Relaxed structures: Ni(111) on ZrSiO4(101) (zircon structure)

The metal film is strained to fit the substrate, and the learned potential PET-MAD placed it. DFT then relaxed the substrate's upper half and the film's two nearest planes, with the rest of the film rigid.

The substrate's slab alone (32 O, 8 Si and 8 Zr atoms), relaxed in r2SCAN+rVV10:
48
Lattice="3.9348 5.308 0 -7.1605 5.308 0 0 0 26.3609" pbc="T T F"
O -3.747 3.21 5.5
O 1.8 3.21 5.5
O -2.192 5.307 5.5
O 3.356 5.307 5.5
Zr 0.808 1.458 5.588
Zr -0.805 6.766 5.588
O -0.815 2.661 5.89
O -2.428 7.969 5.89
Si -3.446 4.612 6.243
Si 2.102 4.612 6.243
O -4.786 5.605 6.271
O 0.762 5.605 6.271
Si -0.754 2.615 7.475
Si -2.367 7.923 7.475
O 0.576 1.629 7.636
O -1.037 6.937 7.636
O -3.321 4.519 7.909
O 2.226 4.519 7.909
O -2.031 2.037 8.271
O -0.572 4.005 8.271
O -3.644 7.345 8.271
O -2.185 9.313 8.271
Zr -5.064 5.811 8.592
Zr 0.483 5.81 8.592
Zr -2.373 3.815 9.66
Zr -3.986 9.123 9.66
O -6.834 5.596 9.989
O -1.286 5.596 9.989
O -5.373 7.566 9.989
O 0.175 7.566 9.989
O -4.087 5.085 10.377
O 1.461 5.085 10.377
O -0.831 2.672 10.63
O -2.444 7.98 10.63
Si 0.501 1.685 10.777
Si -1.112 6.993 10.777
O -2.624 4.001 12.004
O 2.923 4.001 12.004
Si -3.959 4.991 12.053
Si 1.589 4.991 12.053
O 0.568 1.635 12.363
O -1.045 6.943 12.363
Zr -1.053 2.837 12.671
Zr -2.666 8.145 12.671
O -5.215 4.296 12.787
O 0.333 4.296 12.787
O -3.659 6.394 12.787
O 1.888 6.394 12.787

The strained film alone (44 Ni atoms), relaxed in r2SCAN+rVV10:
44
Lattice="3.9348 5.308 0 -7.1605 5.308 0 0 0 26.3609" pbc="T T F"
Ni 0.109 0.888 15.129
Ni -1.486 2.818 15.129
Ni 0.889 3.301 15.129
Ni -5.456 4.266 15.129
Ni -3.081 4.748 15.129
Ni -0.706 5.231 15.129
Ni 1.669 5.714 15.129
Ni -4.676 6.679 15.129
Ni -2.301 7.161 15.129
Ni 0.074 7.644 15.129
Ni -3.896 9.091 15.129
Ni -1.235 1.403 17.094
Ni 1.14 1.885 17.094
Ni -2.83 3.333 17.094
Ni -0.455 3.816 17.094
Ni 1.92 4.298 17.094
Ni -4.425 5.263 17.094
Ni -2.05 5.746 17.094
Ni 0.325 6.228 17.094
Ni -3.645 7.676 17.094
Ni -1.27 8.158 17.094
Ni -2.865 10.089 17.094
Ni -2.58 1.918 19.066
Ni -0.205 2.4 19.066
Ni -4.176 3.848 19.066
Ni -1.801 4.331 19.066
Ni 0.575 4.813 19.066
Ni 2.95 5.296 19.066
Ni -5.771 5.778 19.066
Ni -3.396 6.261 19.066
Ni -1.021 6.743 19.066
Ni -4.991 8.191 19.066
Ni -2.616 8.673 19.066
Ni 0.066 0.953 21.067
Ni -1.529 2.883 21.067
Ni 0.846 3.365 21.067
Ni -5.499 4.331 21.067
Ni -3.124 4.813 21.067
Ni -0.749 5.296 21.067
Ni 1.626 5.778 21.067
Ni -4.719 6.743 21.067
Ni -2.344 7.226 21.067
Ni 0.031 7.708 21.067
Ni -3.939 9.156 21.067
